Relaxed structures from a DFT study of Mg on Ga's site at the threading mixed (a+c) dislocation in GaN (P63mc)

They can include metastable forms and reference structures, such as a clean host or a free molecule. Learned potentials proposed many of the starting structures, and made any amorphous part.

The defect in the dipole's cell (Ga335MgN336, charge -1), relaxed in r2SCAN:
672
Lattice="19.2073 -19.3712 2.4399 18.9034 19.3712 -3.2153 0 0 10.3674" pbc="T T T"
N 16.973 11.984 -1.857
N 21.713 9.216 -1.774
N 20.179 11.983 -1.753
N 23.342 11.996 -1.792
N 15.532 14.83 -1.799
N 18.747 14.766 -1.653
N 21.93 14.762 -1.633
Ga 28.043 7.449 -1.513
Ga 13.691 10.15 -1.53
Ga 15.301 7.285 -1.372
Ga 26.452 10.163 -1.374
N 20.634 17.536 -1.43
N 17.461 17.568 -1.443
Ga 16.901 10.113 -1.266
Ga 15.358 12.94 -1.304
Ga 24.913 7.426 -1.205
Ga 23.302 10.159 -1.179
Ga 24.941 12.916 -1.185
Ga 26.618 4.719 -1.136
Ga 18.55 7.348 -1.136
Ga 21.758 7.389 -1.085
Ga 20.119 10.132 -1.145
Ga 18.582 12.898 -1.122
Ga 21.779 12.907 -1.087
Ga 17.165 15.692 -0.995
Ga 20.334 4.612 -0.912
Ga 23.507 4.651 -0.942
Ga 20.366 15.671 -0.935
Ga 28.584 2.091 -0.813
Ga 25.447 1.923 -0.704
Ga 19.082 18.449 -0.714
Ga 35.333 0.972 -0.636
Ga 32.199 1.265 -0.633
Ga 19.139 1.822 -0.622
Ga 22.297 1.866 -0.635
Ga 30.292 -0.492 -0.529
Ga 27.348 -0.79 -0.362
N 32.565 4.783 -0.378
Ga 24.217 -0.89 -0.33
N 7.08 4.641 -0.276
Ga 12.849 0.537 -0.123
Ga 34.167 3.783 -0.123
N 10.354 4.574 -0.106
N 8.863 7.395 -0.055
Ga 26.225 -3.644 0.009
Ga 9.881 0.84 0.034
Ga 6.731 0.912 0.042
Ga 3.567 0.919 0.052
N 10.527 10.202 0.111
N 31.523 -4.449 0.237
Mg 29.546 -3.497 0.18
N 12.121 7.32 0.231
Ga 16.793 -3.8 0.319
Ga 5.444 3.696 0.266
Ga 8.654 3.665 0.336
N 29.554 4.795 0.26
N 13.722 4.404 0.415
N 27.981 7.47 0.427
N 13.728 10.171 0.441
Ga 7.212 6.471 0.459
Ga 11.927 3.576 0.564
Ga 10.428 6.415 0.648
N 15.331 7.279 0.601
N 26.408 10.184 0.571
N 12.204 -4.771 0.727
Ga 31.187 4.061 0.709
N 24.892 7.419 0.741
N 16.92 10.12 0.7
N 15.379 12.962 0.662
Ga 15.401 -6.588 0.835
Ga 31.319 -6.311 0.788
N 26.593 4.689 0.807
N 18.566 7.33 0.827
N 20.117 10.135 0.812
N 23.28 10.168 0.771
N 18.577 12.915 0.837
N 24.897 12.946 0.764
N 10.645 -7.435 0.883
N 17.126 4.503 0.931
Ga 29.607 6.599 0.879
N 21.759 7.376 0.869
Ga 12.083 9.207 0.88
N 21.753 12.928 0.867
N 33.492 -1.68 0.991
N 20.36 4.581 1.048
N 23.52 4.624 1.009
Ga 13.673 6.289 1.028
N 17.135 15.723 0.967
N 20.328 15.703 1.022
N 28.642 1.999 1.14
Ga 28.02 9.272 1.057
Ga 13.69 12.062 1.093
N 7.553 -7.386 1.235
Ga 13.847 -4.063 1.188
Ga 33.126 -3.586 1.235
Ga 15.278 9.174 1.2
N 19.042 18.492 1.241
Ga 12.278 -6.585 1.335
N 9.227 -4.666 1.267
N 35.352 1.024 1.324
N 32.225 1.334 1.308
N 19.165 1.779 1.337
N 22.328 1.834 1.322
N 25.49 1.873 1.256
Ga 26.503 6.53 1.308
Ga 24.88 9.249 1.339
N 30.299 -0.567 1.406
N 16.008 1.636 1.356
Ga 28.194 3.827 1.396
Ga 16.953 6.398 1.41
Ga 18.511 9.199 1.409
Ga 16.933 11.983 1.359
Ga 23.341 11.992 1.441
Ga 15.433 14.801 1.404
Ga 10.694 -9.24 1.497
N 6.163 -4.607 1.496
Ga 20.19 6.45 1.55
Ga 23.371 6.479 1.516
Ga 21.718 9.226 1.456
Ga 20.159 11.977 1.473
N 11.201 -1.986 1.565
N 24.242 -0.925 1.625
N 27.387 -0.871 1.6
Ga 15.6 3.51 1.588
Ga 18.701 14.745 1.567
Ga 21.903 14.747 1.596
N 8.058 -1.85 1.685
N 14.762 -1.367 1.707
N 17.901 -1.059 1.725
N 21.079 -0.966 1.661
Ga 35.136 -0.867 1.735
Ga 18.809 3.651 1.746
Ga 25.136 3.73 1.674
Ga 9.166 -6.505 1.779
N 4.897 -1.832 1.761
N 12.831 0.568 1.807
Ga 21.997 3.697 1.766
N 34.142 3.865 1.811
Ga 17.422 17.532 1.779
Ga 20.599 17.512 1.797
Ga 10.832 -3.824 1.85
N 23.035 -3.713 1.944
Ga 32.117 -0.605 1.858
N 19.874 -3.751 2.022
N 26.259 -3.681 1.981
N 3.593 0.943 2.007
N 6.756 0.939 1.996
N 9.895 0.881 1.986
Ga 23.969 0.947 2.038
Ga 27.153 1.015 1.97
Ga 30.338 1.42 1.998
N 23.069 -14.725 2.126
Ga 7.768 -3.709 2.135
Ga 17.669 0.829 2.106
Ga 20.806 0.909 2.077
Ga 33.837 2.009 2.117
N 19.9 -14.721 2.192
N 21.625 -6.488 2.19
N 24.82 -6.462 2.17
N 5.47 3.72 2.224
N 21.631 -11.98 2.273
N 24.828 -11.97 2.257
N 23.271 -9.225 2.264
N 26.489 -9.202 2.327
N 28.065 -6.414 2.323
N 16.771 -3.884 2.256
Ga 4.633 -3.692 2.255
N 29.614 -3.624 2.285
Ga 14.653 0.576 2.252
N 8.684 3.699 2.299
N 16.783 -14.655 2.382
N 18.476 -11.968 2.433
N 20.095 -9.247 2.362
N 18.475 -6.539 2.374
Ga 19.557 -1.885 2.44
Ga 22.721 -1.841 2.38
Ga 25.891 -1.801 2.361
Ga 29.075 -1.725 2.353
Ga 12.879 -1.401 2.408
Ga 9.705 -1.004 2.387
N 7.234 6.489 2.42
Ga 19.605 -18.453 2.523
Ga 16.393 -2.037 2.535
Ga 3.346 -0.924 2.49
Ga 6.52 -0.931 2.453
N 11.957 3.595 2.521
N 31.073 3.776 2.526
N 16.939 -9.256 2.621
N 10.464 6.431 2.615
Ga 21.475 -15.685 2.725
Ga 21.498 -4.621 2.689
Ga 24.686 -4.582 2.662
Ga 11.562 1.699 2.718
Ga 2.041 1.845 2.733
Ga 8.384 1.818 2.728
Ga 5.21 1.851 2.713
Ga 18.335 -15.678 2.836
N 15.336 -11.935 2.753
Ga 23.245 -7.367 2.845
N 15.341 -6.561 2.774
N 31.349 -6.31 2.75
Ga 27.976 -4.506 2.794
N 29.546 6.544 2.816
Ga 20.063 -12.92 2.943
Ga 23.224 -12.907 2.856
Ga 21.701 -10.152 2.94
Ga 24.878 -10.123 2.916
Ga 26.452 -7.322 2.901
Ga 18.392 -4.683 2.859
Ga 7.099 4.617 2.946
Ga 32.675 4.69 2.866
N 12.118 9.198 2.853
Ga 28.088 -10.109 3.045
N 13.788 -9.24 3.012
Ga 20.093 -7.409 2.952
N 13.728 -3.781 3.006
N 13.735 6.298 3.006
N 27.971 9.246 2.998
Ga 18.555 -10.163 3.12
Ga 10.359 4.534 3.107
N 13.721 12.067 3.068
Ga 16.939 -12.886 3.178
N 12.204 -11.895 3.198
Ga 16.971 -7.44 3.237
Ga 29.683 -7.271 3.154
N 33.108 -3.539 3.2
Ga 8.852 7.387 3.162
N 15.311 9.17 3.172
N 12.215 -6.528 3.274
Ga 15.32 -4.722 3.331
Ga 31.28 -4.377 3.331
N 28.095 3.749 3.332
N 26.447 6.492 3.251
N 24.852 9.235 3.286
Ga 10.493 10.209 3.326
N 16.959 11.994 3.327
Ga 15.415 -10.144 3.448
N 10.637 -9.207 3.439
N 16.979 6.378 3.375
Ga 12.08 7.304 3.44
N 18.527 9.195 3.371
N 21.712 9.216 3.409
N 20.173 11.985 3.43
N 23.34 11.996 3.392
N 15.472 14.844 3.379
N 15.538 3.52 3.527
Ga 29.7 4.745 3.501
N 20.179 6.427 3.507
N 23.336 6.451 3.467
N 18.729 14.769 3.529
Ga 13.83 -12.806 3.594
N 25.064 3.686 3.619
Ga 13.68 10.169 3.643
N 21.924 14.763 3.55
Ga 13.841 -7.446 3.671
N 9.106 -6.463 3.722
N 35.102 -0.819 3.689
N 18.765 3.621 3.704
N 21.943 3.657 3.72
Ga 13.761 4.421 3.651
Ga 28.043 7.449 3.671
N 17.448 17.571 3.739
N 10.736 -3.741 3.786
N 32.077 -0.569 3.798
Ga 15.297 7.292 3.81
Ga 26.452 10.163 3.81
N 20.628 17.536 3.754
Ga 12.267 -10.11 3.868
N 27.071 0.986 3.926
N 30.28 1.357 3.936
Ga 16.895 10.12 3.916
Ga 15.34 12.952 3.877
Ga 12.352 -4.729 3.973
N 20.746 0.861 4.03
N 23.896 0.898 3.993
Ga 26.618 4.717 4.047
Ga 18.548 7.351 4.047
Ga 24.913 7.425 3.978
Ga 20.116 10.134 4.038
Ga 23.301 10.159 4.004
Ga 24.94 12.915 3.999
Ga 10.71 -7.418 4.127
N 7.702 -3.66 4.081
N 17.617 0.788 4.055
N 33.837 2.092 4.065
Ga 17.083 4.555 4.144
Ga 21.757 7.389 4.098
Ga 18.575 12.9 4.061
Ga 21.776 12.908 4.097
N 4.582 -3.653 4.207
Ga 33.45 -1.744 4.2
N 14.615 0.548 4.186
Ga 23.508 4.649 4.24
Ga 17.145 15.697 4.179
Ga 20.358 15.672 4.247
N 22.656 -1.892 4.333
N 25.815 -1.849 4.315
N 28.949 -1.74 4.298
N 12.824 -1.328 4.344
N 9.646 -0.953 4.347
Ga 20.334 4.613 4.271
N 19.499 -1.939 4.394
N 3.297 -0.883 4.444
N 6.463 -0.885 4.409
Ga 28.583 2.089 4.372
N 19.629 -18.422 4.479
Ga 7.578 -7.387 4.475
Ga 9.255 -4.692 4.511
N 16.387 -2.115 4.485
Ga 35.327 0.968 4.546
Ga 32.193 1.26 4.547
Ga 22.297 1.865 4.548
Ga 25.45 1.916 4.476
Ga 19.076 18.449 4.469
N 21.437 -4.665 4.641
N 24.63 -4.622 4.62
Ga 15.985 1.712 4.578
Ga 19.139 1.823 4.561
N 21.494 -15.662 4.678
Ga 6.153 -4.623 4.732
Ga 30.299 -0.506 4.672
N 11.499 1.781 4.676
N 1.995 1.887 4.687
N 5.168 1.89 4.668
N 8.344 1.865 4.685
N 18.343 -15.645 4.785
N 23.233 -12.892 4.81
N 23.219 -7.388 4.801
N 18.311 -4.741 4.804
N 27.894 -4.559 4.76
Ga 11.149 -2.073 4.798
Ga 27.337 -0.797 4.822
N 32.569 4.788 4.804
N 20.057 -12.903 4.892
N 21.684 -10.152 4.892
N 24.882 -10.123 4.874
N 20.046 -7.43 4.9
N 26.447 -7.345 4.867
Ga 8.025 -1.884 4.911
Ga 14.734 -1.285 4.944
Ga 17.882 -0.997 4.946
Ga 21.056 -0.927 4.888
Ga 24.214 -0.891 4.853
N 7.08 4.642 4.908
N 28.113 -10.11 5.012
Ga 4.865 -1.854 4.989
N 16.912 -12.862 5.119
N 18.52 -10.162 5.065
N 29.72 -7.283 5.132
Ga 12.849 0.537 5.06
Ga 34.165 3.781 5.061
N 10.353 4.575 5.078
N 8.864 7.399 5.129
Ga 18.086 -17.511 5.239
N 16.903 -7.47 5.18
Ga 23.009 -3.679 5.169
Ga 26.205 -3.633 5.199
Ga 9.881 0.84 5.218
Ga 3.565 0.918 5.236
Ga 6.731 0.912 5.225
N 15.202 -4.813 5.268
N 31.316 -4.376 5.321
Ga 19.862 -3.711 5.254
N 10.532 10.215 5.299
Ga 19.951 -14.758 5.426
Ga 23.105 -14.752 5.355
N 15.361 -10.157 5.389
Ga 21.627 -6.461 5.423
Ga 24.805 -6.428 5.399
Ga 29.451 -3.539 5.417
Ga 5.444 3.697 5.45
N 29.553 4.803 5.439
N 12.121 7.322 5.415
N 13.769 -12.836 5.533
Ga 21.662 -11.991 5.505
Ga 24.84 -11.975 5.483
Ga 23.279 -9.213 5.494
Ga 26.477 -9.185 5.548
Ga 16.793 -3.8 5.503
Ga 8.654 3.665 5.52
Ga 16.856 -14.711 5.622
Ga 20.123 -9.238 5.598
N 13.767 -7.478 5.612
Ga 18.499 -6.51 5.615
Ga 28.022 -6.37 5.552
N 13.72 4.404 5.598
Ga 7.212 6.473 5.643
N 27.981 7.474 5.611
N 13.733 10.164 5.617
Ga 18.528 -11.988 5.672
Ga 11.926 3.576 5.748
N 12.205 -10.134 5.808
Ga 10.428 6.416 5.832
N 15.331 7.276 5.783
N 26.407 10.185 5.754
N 15.391 12.963 5.849
Ga 16.988 -9.266 5.862
Ga 31.28 -6.259 5.922
N 12.204 -4.771 5.911
Ga 31.188 4.076 5.888
N 24.89 7.422 5.924
N 16.922 10.118 5.882
N 24.898 12.947 5.948
Ga 15.404 -11.971 5.994
Ga 15.401 -6.588 6.018
N 26.589 4.698 5.988
N 18.565 7.329 6.01
N 20.118 10.135 5.995
N 23.28 10.169 5.954
N 18.582 12.916 6.021
N 10.644 -7.436 6.067
N 17.126 4.502 6.114
Ga 29.608 6.604 6.062
N 21.758 7.377 6.052
Ga 12.083 9.208 6.065
N 21.755 12.929 6.05
N 17.166 15.73 6.142
N 33.466 -1.661 6.17
N 20.358 4.582 6.231
N 23.515 4.629 6.191
Ga 13.673 6.289 6.211
Ga 28.02 9.274 6.241
N 20.338 15.705 6.204
Ga 13.846 -9.27 6.255
N 28.635 2.02 6.322
Ga 13.722 12.026 6.284
Ga 12.274 -11.933 6.441
N 7.552 -7.386 6.418
Ga 13.847 -4.063 6.371
Ga 33.077 -3.547 6.404
N 25.476 1.89 6.433
Ga 15.283 9.166 6.384
N 19.048 18.494 6.423
Ga 12.278 -6.585 6.518
N 9.226 -4.666 6.451
N 35.35 1.026 6.507
N 32.228 1.355 6.486
N 16.007 1.636 6.539
N 19.162 1.78 6.52
N 22.322 1.838 6.505
Ga 26.502 6.536 6.491
Ga 24.88 9.251 6.523
Ga 16.945 11.977 6.544
N 30.28 -0.502 6.592
Ga 28.192 3.844 6.577
Ga 16.953 6.397 6.593
Ga 18.513 9.197 6.593
Ga 21.718 9.226 6.639
Ga 23.343 11.993 6.625
Ga 15.504 14.798 6.601
Ga 10.694 -9.24 6.681
N 6.16 -4.607 6.68
N 11.2 -1.986 6.749
Ga 20.189 6.45 6.734
Ga 23.37 6.483 6.7
Ga 20.163 11.976 6.656
N 21.072 -0.964 6.844
N 24.225 -0.917 6.807
N 27.328 -0.815 6.758
Ga 15.6 3.51 6.773
Ga 18.72 14.745 6.752
Ga 21.91 14.747 6.779
N 8.057 -1.85 6.868
N 4.895 -1.832 6.944
N 14.761 -1.367 6.89
N 17.899 -1.058 6.908
Ga 35.125 -0.863 6.917
Ga 18.808 3.651 6.929
Ga 21.994 3.7 6.95
Ga 25.131 3.741 6.856
Ga 9.165 -6.505 6.963
Ga 10.831 -3.824 7.034
Ga 32.096 -0.583 7.047
N 12.831 0.567 6.99
N 34.144 3.869 6.995
Ga 17.434 17.535 6.965
Ga 20.604 17.513 6.981
N 23.018 -3.71 7.125
N 18.041 -17.459 7.193
N 19.868 -3.751 7.205
N 26.205 -3.662 7.153
N 3.592 0.942 7.191
N 6.756 0.939 7.18
N 9.895 0.881 7.169
Ga 23.962 0.954 7.221
Ga 27.134 1.053 7.154
Ga 30.344 1.464 7.187
N 23.069 -14.725 7.31
Ga 7.766 -3.709 7.318
N 29.4 -3.493 7.317
Ga 17.667 0.829 7.29
Ga 20.802 0.91 7.26
Ga 33.84 2.014 7.3
N 19.899 -14.722 7.375
N 24.829 -11.968 7.441
N 23.271 -9.225 7.448
N 21.624 -6.488 7.374
N 24.819 -6.458 7.357
N 16.769 -3.883 7.44
Ga 4.63 -3.692 7.438
Ga 14.652 0.576 7.436
N 5.469 3.719 7.408
N 21.631 -11.981 7.456
N 20.095 -9.247 7.545
N 26.49 -9.197 7.51
N 28.067 -6.399 7.511
Ga 25.871 -1.783 7.55
Ga 28.997 -1.622 7.497
N 8.684 3.698 7.482
N 16.782 -14.656 7.566
N 18.476 -11.968 7.617
N 18.475 -6.539 7.558
Ga 19.553 -1.884 7.624
Ga 22.712 -1.839 7.563
Ga 12.878 -1.402 7.592
Ga 9.704 -1.004 7.571
Ga 6.519 -0.931 7.636
N 7.235 6.489 7.603
Ga 19.602 -18.454 7.706
Ga 16.391 -2.037 7.718
Ga 3.343 -0.924 7.673
N 11.957 3.594 7.705
N 31.068 3.78 7.703
N 16.939 -9.256 7.804
N 10.464 6.43 7.799
Ga 21.474 -15.685 7.908
N 15.337 -11.934 7.936
N 31.38 -6.304 7.918
Ga 21.49 -4.621 7.874
Ga 24.662 -4.576 7.851
Ga 11.561 1.699 7.901
Ga 2.04 1.845 7.916
Ga 8.383 1.818 7.912
Ga 5.21 1.85 7.897
Ga 18.334 -15.68 8.019
Ga 23.225 -12.907 8.04
Ga 23.244 -7.368 8.03
N 15.341 -6.56 7.957
Ga 18.389 -4.684 8.044
Ga 27.909 -4.475 7.987
N 29.546 6.546 8.001
N 12.121 9.195 8.037
Ga 20.063 -12.92 8.126
Ga 21.701 -10.152 8.124
Ga 24.88 -10.121 8.1
Ga 20.093 -7.41 8.136
Ga 26.454 -7.317 8.092
Ga 7.099 4.616 8.13
Ga 32.674 4.689 8.051
Ga 28.09 -10.102 8.229
N 13.789 -9.239 8.195
N 13.727 -3.781 8.189
N 13.736 6.295 8.19
N 27.971 9.247 8.182
Ga 18.555 -10.163 8.304
Ga 29.687 -7.253 8.343
Ga 10.359 4.533 8.29
Ga 8.853 7.387 8.345
N 13.751 12.029 8.253
Ga 16.939 -12.887 8.361
N 12.205 -11.892 8.382
Ga 16.971 -7.44 8.421
N 33.191 -3.522 8.378
N 26.446 6.494 8.435
N 15.32 9.158 8.356
N 12.216 -6.527 8.458
Ga 15.319 -4.722 8.515
N 28.096 3.756 8.515
N 24.853 9.235 8.469
Ga 10.494 10.212 8.505
Ga 15.416 -10.143 8.632
N 10.638 -9.205 8.622
N 16.982 6.374 8.559
Ga 12.08 7.302 8.624
N 18.531 9.19 8.554
Ga 31.592 -4.535 8.713
N 15.539 3.519 8.712
Ga 29.701 4.747 8.689
N 20.181 6.426 8.691
N 23.336 6.453 8.65
Ga 13.832 -12.803 8.778
N 25.062 3.692 8.803
Ga 13.762 4.42 8.835
Ga 13.842 -7.446 8.855
N 9.107 -6.463 8.906
N 35.114 -0.814 8.872
N 18.766 3.62 8.888
N 21.943 3.658 8.904
N 10.737 -3.741 8.969
N 32.084 -0.565 8.983
Ga 12.267 -10.108 9.052
N 27.063 1.008 9.112
N 30.3 1.39 9.132
Ga 12.352 -4.728 9.156
N 17.617 0.788 9.239
N 20.746 0.862 9.214
N 23.896 0.902 9.177
Ga 10.71 -7.417 9.311
N 7.703 -3.66 9.264
N 33.843 2.094 9.251
Ga 17.085 4.553 9.328
N 4.585 -3.652 9.39
Ga 33.468 -1.722 9.402
N 28.928 -1.65 9.409
N 14.615 0.548 9.369
N 22.655 -1.89 9.518
N 25.817 -1.839 9.505
N 12.824 -1.328 9.527
N 9.647 -0.953 9.53
N 19.499 -1.938 9.578
N 3.3 -0.882 9.627
N 6.464 -0.885 9.592
N 19.627 -18.422 9.662
Ga 7.578 -7.386 9.659
Ga 9.256 -4.692 9.694
N 16.387 -2.115 9.669
N 21.435 -4.663 9.826
N 24.622 -4.616 9.81
Ga 15.986 1.712 9.762
N 21.494 -15.662 9.862
Ga 6.155 -4.623 9.915
N 27.863 -4.563 9.926
N 11.499 1.781 9.859
N 1.997 1.887 9.87
N 5.168 1.89 9.852
N 8.345 1.865 9.869
N 18.343 -15.645 9.969
N 23.233 -12.893 9.994
N 23.219 -7.388 9.984
N 18.31 -4.741 9.988
Ga 11.149 -2.073 9.982
N 20.057 -12.903 10.076
N 21.685 -10.152 10.076
N 24.882 -10.126 10.058
N 20.046 -7.43 10.084
N 26.446 -7.353 10.053
Ga 8.026 -1.884 10.095
Ga 14.734 -1.285 10.128
Ga 17.883 -0.997 10.13
Ga 21.056 -0.927 10.072
N 18.52 -10.162 10.248
N 28.115 -10.11 10.195
Ga 4.868 -1.854 10.172
N 16.913 -12.861 10.303
N 29.734 -7.273 10.315
Ga 18.085 -17.511 10.422
N 16.902 -7.47 10.363
Ga 19.861 -3.71 10.438
Ga 23.008 -3.677 10.355
Ga 23.104 -14.752 10.538
N 15.201 -4.813 10.452
Ga 19.951 -14.758 10.609
N 15.361 -10.157 10.573
Ga 21.627 -6.46 10.605
Ga 24.807 -6.426 10.578
N 13.768 -12.836 10.718
Ga 21.662 -11.991 10.689
Ga 24.839 -11.976 10.666
Ga 23.28 -9.213 10.677
Ga 26.477 -9.187 10.732
Ga 28.021 -6.342 10.717
Ga 16.857 -14.709 10.806
Ga 20.123 -9.238 10.782
N 13.767 -7.478 10.795
Ga 18.499 -6.51 10.799
Ga 18.528 -11.987 10.856
N 12.205 -10.134 10.992
Ga 16.988 -9.266 11.046
Ga 15.404 -11.971 11.178
Ga 13.846 -9.27 11.439
Ga 12.274 -11.933 11.625
N 18.045 -17.457 12.377
